Relaxed crystal structures

SiC (F-43m), relaxed in r2SCANh:
{"group": "F-43m", "cell": {"a": 4.349}, "sites": [["Si", "4a", 0, 0, 0], ["C", "4c", 0.25, 0.25, 0.25]]}

HfSi26C27 (F-43m), relaxed in r2SCANh:
{"group": "F-43m", "cell": {"a": 13.128}, "sites": [["Hf", "4a", 0, 0, 0], ["Si", "16e", 0.3333, 0.3333, 0.3333], ["Si", "16e", 0.6667, 0.6667, 0.6667], ["Si", "24f", 0.3333, 0, 0], ["Si", "48h", 0.1681, 0.1681, 0.9993], ["C", "4c", 0.25, 0.25, 0.25], ["C", "16e", 0.5834, 0.5834, 0.5834], ["C", "16e", 0.9086, 0.9086, 0.9086], ["C", "24g", 0.5833, 0.25, 0.25], ["C", "48h", 0.0833, 0.0833, 0.2499]]}

PbSi26C27 (F-43m), relaxed in r2SCANh:
{"group": "F-43m", "cell": {"a": 13.144}, "sites": [["Pb", "4a", 0, 0, 0], ["Si", "16e", 0.3333, 0.3333, 0.3333], ["Si", "16e", 0.6667, 0.6667, 0.6667], ["Si", "24f", 0.3333, 0, 0], ["Si", "48h", 0.1687, 0.1687, 0.9991], ["C", "4c", 0.25, 0.25, 0.25], ["C", "16e", 0.5834, 0.5834, 0.5834], ["C", "16e", 0.9063, 0.9063, 0.9063], ["C", "24g", 0.5835, 0.25, 0.25], ["C", "48h", 0.0832, 0.0832, 0.2497]]}

TiSi26C27 (F-43m), relaxed in r2SCANh:
{"group": "F-43m", "cell": {"a": 13.087}, "sites": [["Ti", "4a", 0, 0, 0], ["Si", "16e", 0.3333, 0.3333, 0.3333], ["Si", "16e", 0.6667, 0.6667, 0.6667], ["Si", "24f", 0.3333, 0, 0], ["Si", "48h", 0.1674, 0.1674, 0.9999], ["C", "4c", 0.25, 0.25, 0.25], ["C", "16e", 0.5833, 0.5833, 0.5833], ["C", "16e", 0.9121, 0.9121, 0.9121], ["C", "24g", 0.5832, 0.25, 0.25], ["C", "48h", 0.0834, 0.0834, 0.25]]}

SnSi26C27 (F-43m), relaxed in r2SCANh:
{"group": "F-43m", "cell": {"a": 13.122}, "sites": [["Sn", "4a", 0, 0, 0], ["Si", "16e", 0.3333, 0.3333, 0.3333], ["Si", "16e", 0.6667, 0.6667, 0.6667], ["Si", "24f", 0.3333, 0, 0], ["Si", "48h", 0.1683, 0.1683, 0.9992], ["C", "4c", 0.25, 0.25, 0.25], ["C", "16e", 0.5834, 0.5834, 0.5834], ["C", "16e", 0.9087, 0.9087, 0.9087], ["C", "24g", 0.5835, 0.25, 0.25], ["C", "48h", 0.0833, 0.0833, 0.2498]]}

ZrSi26C27 (F-43m), relaxed in r2SCANh:
{"group": "F-43m", "cell": {"a": 13.133}, "sites": [["Zr", "4a", 0, 0, 0], ["Si", "16e", 0.3333, 0.3333, 0.3333], ["Si", "16e", 0.6667, 0.6667, 0.6667], ["Si", "24f", 0.3333, 0, 0], ["Si", "48h", 0.1682, 0.1682, 0.9992], ["C", "4c", 0.25, 0.25, 0.25], ["C", "16e", 0.5834, 0.5834, 0.5834], ["C", "16e", 0.9079, 0.9079, 0.9079], ["C", "24g", 0.5833, 0.25, 0.25], ["C", "48h", 0.0833, 0.0833, 0.2498]]}

GeSi26C27 (F-43m), relaxed in r2SCANh:
{"group": "F-43m", "cell": {"a": 13.069}, "sites": [["Ge", "4a", 0, 0, 0], ["Si", "16e", 0.3333, 0.3333, 0.3333], ["Si", "16e", 0.6667, 0.6667, 0.6667], ["Si", "24f", 0.3333, 0, 0], ["Si", "48h", 0.1672, 0.1672, 0.9998], ["C", "4c", 0.25, 0.25, 0.25], ["C", "16e", 0.5833, 0.5833, 0.5833], ["C", "16e", 0.9139, 0.9139, 0.9139], ["C", "24g", 0.5834, 0.25, 0.25], ["C", "48h", 0.0833, 0.0833, 0.2499]]}
